Relaxed structures: amorphous Ge30Sn25Zn25W20 oxide

A learned potential made each cell by melting and quenching, and DFT then relaxed it at 0 K.

A cell of the glass, with its volume free (Ge10O65Sn8W7Zn8), relaxed in r2SCAN+rVV10:
98
Lattice="11.054 0 0 0 11.054 0 0 0 11.054" pbc="T T T"
O 6.536 4.978 0.269
Ge 9.571 7.133 0.521
O 3.753 11.039 0.522
O 10.887 8.373 0.603
O 9.325 10.659 0.67
O 7.868 7.624 0.818
O 1.942 6.335 0.941
Sn 9.599 1.625 0.999
O 3.187 3.264 1.119
W 4.885 4.114 1.122
O 6.39 0.123 1.286
O 9.371 3.567 1.464
O 2.336 9.214 1.809
O 5.961 3.104 2.002
O 10.31 6.566 2.147
Ge 2.903 10.804 2.139
O 4.571 5.497 2.169
O 1.815 1.126 2.326
Sn 0.999 7.775 2.261
Ge 7.167 7.845 2.396
Zn 10.531 4.684 2.464
Ge 2.357 2.792 2.607
O 5.534 8.412 2.595
O 10.141 0.957 2.721
Zn 6.052 10.41 2.986
O 1.143 3.959 3.102
Zn 4.092 7.142 3.149
O 8.078 9.227 3.106
O 7.386 6.364 3.302
O 4.118 10.875 3.367
O 0.086 9.087 3.479
O 2.208 6.892 3.599
O 3.693 2.98 3.709
Ge 9.552 9.16 4.111
Ge 9.493 1.275 4.28
O 7.919 1.969 4.321
O 9.426 4.882 4.262
Zn 1.899 5.258 4.574
Ge 8.422 6.27 4.695
O 6.157 10.916 4.805
O 4.699 6.609 5.015
O 9.486 10.692 5.029
O 10.661 2.302 5.092
O 9.328 7.707 5.097
O 2.646 9.565 5.217
Ge 3.838 2.922 5.473
Sn 4.238 10.791 5.479
Ge 10.192 3.908 5.586
O 3.146 1.35 5.867
Sn 6.781 1.464 5.903
O 5.545 2.991 5.885
O 3.033 4.38 5.965
O 0.488 4.884 5.967
O 7.246 6.293 6.062
W 5.552 6.92 6.5
O 8.754 3.851 6.584
O 1.939 7.101 6.623
O 5.136 8.725 6.586
W 1.703 8.832 6.606
O 11.051 9.281 6.808
O 5.401 0.284 7.145
Zn 9.568 10.716 7.064
O 8.244 1.205 7.153
O 8.025 9.426 7.237
Zn 1.836 5.01 7.416
O 4.798 5.887 7.74
O 9.638 6.233 7.692
O 0.125 1.103 7.827
Zn 8.664 7.791 7.955
O 2.598 9.571 7.953
Ge 8.886 4.755 8.09
Sn 6.274 9.766 8.105
O 6.584 7.629 8.459
O 1.381 3.45 8.581
O 7.295 4.819 8.932
Zn 8.409 1.598 8.985
O 2.041 5.922 9.097
O 9.493 10.856 9.088
W 0.99 1.85 9.15
O 9.425 3.46 9.187
O 2.608 1.039 9.294
O 6.921 0.102 9.557
Sn 5.854 6.068 9.634
O 4.812 10.116 9.594
O 9.351 8.287 9.821
Sn 2.822 10.149 9.901
O 2.347 8.276 10.247
O 0.828 10.422 10.211
O 4.191 4.979 10.408
W 10.164 9.838 10.38
W 2.897 6.562 10.487
O 4.643 7.386 10.505
O 5.249 2.188 10.626
O 9.496 5.691 10.643
W 5.601 0.488 10.803
O 0.074 1.905 10.768
O 8.024 2.061 10.87
Sn 8.302 4.107 10.859

A cell of the glass, with its volume free (Ge10O68Sn9W7Zn9), relaxed in r2SCAN+rVV10:
103
Lattice="11.0962 0 0 0 11.0962 0 0 0 11.0962" pbc="T T T"
O 6.837 0.293 0.119
O 1.938 4.25 0.068
Ge 5.387 1.353 0.184
Sn 8.553 5.055 0.331
O 2.337 10.459 0.489
O 10.302 4.215 0.586
O 10.827 8.615 0.87
O 3.941 5.143 1.187
Zn 1.372 7.794 1.215
Ge 9.177 8.408 1.196
Ge 5.786 4.574 1.433
O 5.367 2.838 1.494
O 8.554 6.713 1.513
O 4.59 0.682 1.639
Zn 3.79 9.955 1.592
Zn 6.817 10.154 1.687
O 5.367 8.991 1.865
O 7.614 4.236 1.988
Sn 2.217 4.32 2.072
O 1.085 6.039 2.081
O 2.774 8.437 2.556
O 8.282 9.172 2.559
Zn 4.819 7.436 2.684
O 5.83 5.81 2.774
O 2.956 2.53 2.922
O 7.141 0.642 2.99
Ge 4.668 1.893 3.053
O 0.748 3.533 3.18
O 0.775 0.641 3.429
Sn 7.761 5.667 3.434
O 10.057 7.805 3.545
O 9.667 5.14 3.768
O 2.85 5.292 3.837
Sn 0.249 6.232 3.823
O 4.656 0.365 4.041
O 9.017 2.276 4.13
O 5.336 3.136 4.119
W 1.335 2.049 4.205
Ge 2.675 8.414 4.327
O 9.436 10.593 4.4
W 8.05 0.825 4.469
O 7.421 7.415 4.522
W 8.853 8.791 4.471
O 4.14 7.443 4.715
O 1.247 7.603 4.84
O 7.693 4.468 5.133
O 2.624 9.862 5.253
O 2.613 1.479 5.44
Sn 9.71 3.83 5.393
Ge 3.703 0.11 5.458
O 0.141 2.497 5.501
O 0.418 5.162 5.518
O 7.374 10.098 5.464
W 3.329 5.462 5.567
O 6.925 1.521 5.717
Sn 6.162 3.437 5.95
O 5.151 5.344 5.861
Zn 5.888 7.228 5.855
O 9.524 8.296 6.024
O 2.792 3.907 6.154
O 9.057 2.422 6.878
O 2.483 6.411 6.867
O 4.615 11.013 6.906
O 9.639 5.125 7.085
O 5.797 8.597 7.149
Ge 6.826 9.986 7.151
O 10.218 10.977 7.226
O 4.81 2.871 7.275
Sn 0.473 5.984 7.351
O 7.065 4.043 7.827
Zn 10.03 9.079 7.755
W 9.814 1.341 8.143
Zn 2.743 3.52 8.112
O 0.197 7.719 8.209
O 6.662 0.246 8.335
O 5.829 6.426 8.327
O 8.178 9.432 8.263
Sn 4.839 1.248 8.403
Ge 8.627 4.536 8.414
O 3.529 8.426 8.524
O 0.329 1.913 8.632
O 0.999 4.527 8.602
O 2.85 1.676 8.771
W 5.111 7.862 9.117
Zn 5.667 4.486 9.153
O 3.747 4.78 9.25
Zn 1.736 8.361 9.21
O 1.307 10.332 9.164
O 9.399 3.213 9.323
O 8.964 0.55 9.559
O 8.738 5.827 9.592
O 6.076 9.236 9.784
Ge 7.614 10.366 9.829
O 5.58 2.448 9.906
O 4.197 0.284 10.191
W 2.146 0.446 10.164
Sn 0.258 3.46 10.199
Ge 3.164 5.677 10.636
O 1.945 6.977 10.609
O 4.535 7.013 10.626
O 6.499 4.956 10.946
O 1.12 1.71 10.987
O 8.313 9.246 11.03

A cell of the glass, with its volume free (Ge10O65Sn8W7Zn8), relaxed in r2SCAN+rVV10:
98
Lattice="11.1036 0 0 0 11.1036 0 0 0 11.1036" pbc="T T T"
O 8.529 7.474 0.065
O 5.983 6.029 0.216
O 3.665 7.715 0.227
Ge 0.467 8.822 0.232
O 10.102 9.782 0.336
Ge 9.035 3.604 0.539
Ge 4.275 6.109 0.465
O 6.506 1.322 0.828
O 1.396 3.617 1.012
W 8.419 9.391 1.073
O 9.136 2.105 1.428
O 9.14 5.122 1.431
Sn 7.535 6.26 1.372
Sn 3.058 9.033 1.562
O 4.654 10.247 1.588
O 3.647 5.208 1.811
O 1.115 8.389 1.808
O 7.081 8.29 2.02
O 8.214 10.779 2.119
O 3.509 1.864 2.168
Ge 7.646 1.67 2.365
W 2.015 2.83 2.447
O 9.656 8.113 2.418
O 7.121 3.431 2.549
O 0.732 1.758 3.014
O 1.019 6.212 2.971
O 3.959 7.78 3.022
O 6.563 6.15 3.146
O 2.522 10.37 3.052
Sn 4.373 0.313 3.237
O 6.254 0.993 3.356
W 11.02 7.589 3.494
Sn 2.952 6.05 3.559
Sn 5.858 8.141 3.674
O 2.354 3.985 3.826
O 8.577 1.328 3.954
Sn 6.225 4.335 4.031
Zn 10.381 1.178 4.173
O 5.45 9.98 4.329
O 0.673 8.994 4.363
O 5.211 2.751 4.746
O 4.446 5.219 4.659
Ge 1.807 10.552 4.695
O 10.185 6.759 4.797
O 3.206 0.755 4.884
Sn 7.091 0.276 5.081
O 2.287 6.836 5.287
O 0.434 0.311 5.398
O 8.018 9.661 5.44
O 5.816 7.529 5.532
Sn 3.689 3.565 5.662
O 7.22 4.915 5.679
O 2.611 9.647 6.051
O 1.973 2.858 6.182
O 7.811 1.778 6.33
Ge 6.938 6.488 6.347
Ge 1.941 8.031 6.489
Zn 3.909 0.108 6.628
O 5.725 0.624 6.594
O 8.383 7.373 6.744
Zn 10.317 6.357 6.823
O 10.736 4.451 7.003
O 3.388 5.173 7.125
O 0.418 7.828 7.206
W 8.347 9.312 7.34
Zn 11.099 0.26 7.392
O 4.895 3.137 7.395
Ge 0.898 3.341 7.469
O 9.268 10.838 7.46
W 6.543 2.25 7.551
O 3.255 7.803 7.843
O 5.917 6.312 7.88
O 6.788 9.577 7.992
O 11.059 2.026 8.123
O 7.581 3.583 8.086
O 3.16 1.092 8.163
W 4.138 6.287 8.217
Zn 9.442 3.946 8.498
O 1.269 10.32 8.512
O 9.401 5.894 8.733
O 9.29 8.665 8.84
O 1.88 3.787 8.889
Zn 3.589 2.919 9.019
O 6.463 1.459 9.225
W 2.511 0.016 9.539
O 3.792 5.621 9.849
Ge 9.61 7.223 9.754
O 4.15 10.448 9.911
Zn 0.817 2.932 10.313
O 10.136 3.531 10.302
O 0.156 7.403 10.39
O 1.925 1.343 10.574
O 4.633 3.121 10.566
Ge 6.233 2.558 10.711
O 7.479 3.767 10.792
O 7.36 9.893 10.874
O 1.903 9.803 11.039
Zn 5.642 10.752 11.063

A cell of the glass, with its volume free (Ge11O67Sn9W6Zn9), relaxed in r2SCAN+rVV10:
102
Lattice="11.0567 0 0 0 11.0567 0 0 0 11.0567" pbc="T T T"
O 3.616 10.882 0.086
O 6.897 3.945 0.211
O 1.648 6.703 0.419
Zn 6.044 6.902 0.489
Zn 0.696 4.924 0.731
O 9.71 11.022 0.735
W 9.544 7.242 0.76
O 4.211 6.024 0.868
O 5.79 1.436 1.049
O 5.508 8.813 1.183
Ge 7.008 9.699 1.209
Ge 3.907 4.264 1.281
O 9.742 5.543 1.377
Ge 10.98 10.12 1.469
O 10.798 8.322 1.589
O 2.278 4.595 1.802
O 2.936 8.622 1.793
O 8.296 8.598 1.791
Zn 8.011 4.496 1.92
W 2.733 6.898 1.881
Zn 3.301 10.577 1.994
O 6.726 5.947 2.058
O 1.331 10.805 2.411
O 7.761 2.677 2.612
O 4.763 3.672 2.709
O 7.134 10.639 2.727
Sn 6.21 1.405 3.086
O 1.437 6.607 3.212
O 4.068 6.684 3.301
O 10.124 10.143 3.304
O 10.445 1.837 3.406
Ge 5.814 6.483 3.43
O 4.412 0.289 3.462
O 9.351 7.312 3.779
Sn 8.42 9.092 3.787
O 8.729 4.425 4.052
O 6.609 7.866 4.136
Sn 0.471 0.247 4.208
W 8.993 2.539 4.213
Ge 4.518 4.01 4.602
O 2.78 4.275 4.603
O 2.128 1.243 4.712
O 7.78 1.285 4.653
O 5.536 2.513 4.716
Ge 1.72 5.639 4.654
O 5.688 5.336 4.806
Ge 3.534 0.253 5.074
O 0.158 4.987 5.212
Sn 9.277 6.054 5.207
O 5.587 9.666 5.598
O 8.345 9.67 5.677
O 2.857 9.787 5.66
O 9.806 2.651 5.818
O 2.044 6.846 5.886
Zn 5.875 7.599 5.979
O 0.117 10.717 6.061
O 7.51 6.549 6.413
O 10.279 7.531 6.447
O 4.521 0.732 6.459
O 4.375 3.668 6.608
Sn 5.794 2.23 6.78
O 9.263 5.02 6.907
Sn 9.899 9.533 6.912
O 7.293 3.477 7.081
Sn 10.84 3.843 7.083
Ge 0.774 6.901 7.109
O 4.335 7.723 7.179
W 6.178 10.194 7.163
O 7.062 0.722 7.3
Sn 2.96 9.363 7.614
W 7.395 5.176 7.712
O 7.103 8.788 7.76
O 0.721 5.386 7.947
O 1.115 8.385 7.983
O 5.621 5.463 8.223
O 10.756 2.314 8.305
O 4.852 10.159 8.415
O 2.214 3.003 8.511
Sn 3.898 3.96 8.628
O 2.146 10.918 8.55
Ge 4.379 6.995 8.815
O 9.384 9.788 8.776
O 5.381 2.531 8.868
O 3.217 5.722 9.12
O 8.204 5.274 9.215
O 3.211 8.348 9.462
Zn 7.835 8.57 9.495
Ge 0.852 2.7 9.607
O 5.677 7.63 9.795
O 7.686 1.675 10.034
Zn 8.944 0.145 10.087
Zn 1.253 8.035 10.063
O 10.435 7.291 10.288
Ge 2.08 11.028 10.28
O 0.016 3.926 10.446
Zn 4.742 9.405 10.438
O 7.199 10.151 10.591
W 6.235 2.454 10.651
O 1.309 1.464 10.756
O 4.279 3.427 10.833
O 7.96 7.255 10.879
O 1.001 9.788 10.964

A cell of the glass, with its volume free (Ge10O65Sn8W7Zn8), relaxed in r2SCAN+rVV10:
98
Lattice="10.898 0 0 0 10.898 0 0 0 10.898" pbc="T T T"
O 9.351 4.631 0.148
O 6.641 2.086 0.496
O 9.469 7.24 0.458
O 3.62 2.86 0.571
Sn 0.555 10.647 0.645
O 1.224 1.867 0.705
O 6.797 7.106 0.655
O 1.169 6.238 0.914
O 5.147 9.325 1.005
Ge 4.052 4.479 1.196
W 6.909 9.05 1.166
O 2.508 10.791 1.329
O 0.452 8.735 1.424
Ge 2.863 1.669 1.724
O 9.277 2.28 1.688
Ge 9.409 4.104 1.854
O 3.231 7.84 1.884
O 7.172 10.806 1.881
Ge 6.227 1.396 2.038
O 7.862 4.928 2.164
O 4.53 0.847 2.327
O 2.876 5.064 2.385
Ge 2.128 6.643 2.404
Sn 3.755 9.648 2.449
O 5.147 4.012 2.459
O 10.872 0.019 2.573
O 7.646 8.416 2.693
O 10.732 4.646 2.783
Ge 9.758 1.211 3.102
O 2.429 2.391 3.233
Zn 10.86 8.709 3.333
O 6.783 2.35 3.429
Sn 6.587 4.51 3.739
O 1.166 7.041 3.795
Zn 3.502 3.864 3.925
O 9.506 7.337 3.856
O 4.975 9.146 3.999
O 6.391 6.491 4.111
O 2.374 9.598 4.072
O 8.594 0.434 4.17
O 10.071 2.522 4.223
Zn 10.538 5.721 4.321
W 7.815 7.577 4.522
Zn 0.964 3.011 4.7
O 1.955 4.643 4.881
O 3.535 6.881 4.882
Sn 8.067 2.142 5.098
O 7.995 4.118 5.051
O 4.964 4.173 5.205
O 10.742 9.609 5.156
O 1.283 1.114 5.254
O 7.54 9.153 5.255
W 4.091 8.561 5.498
W 1.471 10.338 5.582
Ge 2.029 6.217 5.756
O 8.31 6.723 6.075
O 0.243 6.196 6.186
O 3.512 10.325 6.168
Zn 9.044 9.793 6.32
O 6.595 1.722 6.358
O 2.271 8.064 6.523
O 5.293 8.17 6.637
O 9.287 1.761 6.748
O 3.524 2.273 6.675
Ge 4.225 3.865 6.763
O 0.601 3.264 6.923
O 3.064 5.324 7.098
O 1.248 10.37 7.417
Sn 9.64 6.662 7.587
O 9.795 8.634 7.75
W 10.043 3.016 7.825
O 9.307 4.636 7.787
O 7.975 10.526 7.824
Sn 3.799 0.722 7.921
Ge 7.162 1.146 7.907
O 4.81 4.12 8.432
Sn 2.168 8.86 8.462
O 5.569 1.228 8.757
O 3.774 9.88 8.838
O 8.021 2.3 8.982
Sn 3.329 5.438 9.147
O 2.448 1.35 9.239
O 0.032 6.648 9.208
O 8.187 6.553 9.157
Zn 9.119 9.725 9.218
O 10.731 2.48 9.445
O 2.574 7.211 9.435
Zn 5.991 2.953 9.734
O 1.852 4.273 9.737
Ge 1.554 2.6 9.991
O 0.81 9.148 9.979
O 6.687 4.636 10.359
O 7.731 9.346 10.537
O 9.797 0.127 10.55
Zn 8.533 1.596 10.8
W 7.869 5.852 10.763
W 0.244 7.427 10.829
O 4.314 5.608 10.854

A cell of the glass, with its volume free (Ge10O68Sn9W7Zn9), relaxed in r2SCAN+rVV10:
103
Lattice="11.5377 0 0 0 11.5377 0 0 0 11.5377" pbc="T T T"
O 0.047 5.211 0.189
Zn 9.311 11.471 0.232
O 7.584 6.365 0.337
Ge 8.766 8.008 0.315
Sn 10.738 3.302 0.611
Ge 7.928 4.623 0.555
O 9.704 9.656 0.574
O 0.275 8.051 0.722
O 10.482 1.307 0.818
Zn 0.693 0.366 0.888
O 2.693 0.526 0.854
Zn 6.869 1.808 0.907
W 4.146 11.173 1.297
O 4.673 6.618 1.51
O 9.28 4.223 1.715
O 5.417 0.802 1.886
O 3.57 9.496 1.9
O 9.182 7.614 1.99
Zn 6.647 6.72 2.1
O 0.598 10.469 2.133
O 0.346 3.144 2.255
O 7.015 4.817 2.332
Sn 10.666 8.981 2.272
O 7.786 2.216 2.579
Zn 4.141 7.749 3.039
O 7.155 10.612 3.162
O 0.67 8.188 3.347
Sn 2.022 9.855 3.388
O 6.042 7.8 3.536
W 8.278 4.218 3.602
O 3.338 11.372 3.586
Sn 6.925 0.941 3.731
O 9.81 9.966 3.775
O 11.094 0.865 3.87
O 2.165 2.736 3.873
W 0.009 2.66 3.974
O 9.804 3.11 4.029
O 8.902 5.701 4.181
O 2.275 5.885 4.278
O 2.975 8.429 4.405
O 5.234 1.464 4.532
O 4.536 4.251 4.557
Sn 6.837 9.274 4.551
W 2.8 4.198 4.718
Ge 10.828 10.91 4.809
O 0.367 4.279 4.88
Ge 4.338 0.068 5.045
O 7.247 3.691 4.977
O 1.023 10.571 5.121
Sn 1.222 7.454 5.171
O 7.95 0.884 5.471
O 5.368 10.25 5.461
O 10.878 7.955 5.652
O 0.409 2.04 5.873
O 8.036 8.595 5.904
Zn 5.794 4.154 6.156
Zn 1.511 0.513 6.424
O 10.123 10.631 6.402
O 3.429 0.546 6.471
O 2.579 3.857 6.489
Ge 9.672 8.878 6.469
O 0.673 5.87 6.821
O 5.953 2.24 6.872
Sn 0.535 3.835 6.859
O 2.066 8.072 6.926
O 9.272 2.697 6.999
W 7.681 1.731 7.092
O 5.151 5.489 7.306
Zn 4.202 1.61 7.886
Ge 1.582 6.815 7.992
O 7.69 0.366 8.227
O 1.431 1.318 8.238
O 9.526 5.517 8.209
O 9.609 8.477 8.181
O 7.471 3.108 8.657
O 11.455 3.589 8.673
Ge 4.219 4.994 8.66
O 4.135 3.28 8.843
O 2.648 5.756 8.842
O 6.231 9.615 8.832
Sn 9.388 3.622 8.85
Ge 9.085 7 8.951
O 7.317 6.95 9.095
O 10.083 1.592 9.436
O 0.576 7.291 9.378
O 5.187 1.148 9.512
W 0.329 1.49 9.657
Zn 5.883 2.992 9.825
Ge 6.383 8.216 9.856
Sn 6.431 11.262 9.85
O 4.801 5.237 10.373
O 4.743 7.917 10.4
O 0.534 11.463 10.468
O 9.823 7.203 10.607
O 9.291 4.02 10.834
O 0.807 2.68 10.957
W 0.639 6.768 11.149
O 7.595 0.485 11.231
O 7.353 8.874 11.204
O 4.944 10.671 11.34
O 2.424 6.637 11.416
Ge 4.236 6.552 11.375
O 6.704 3.482 11.534
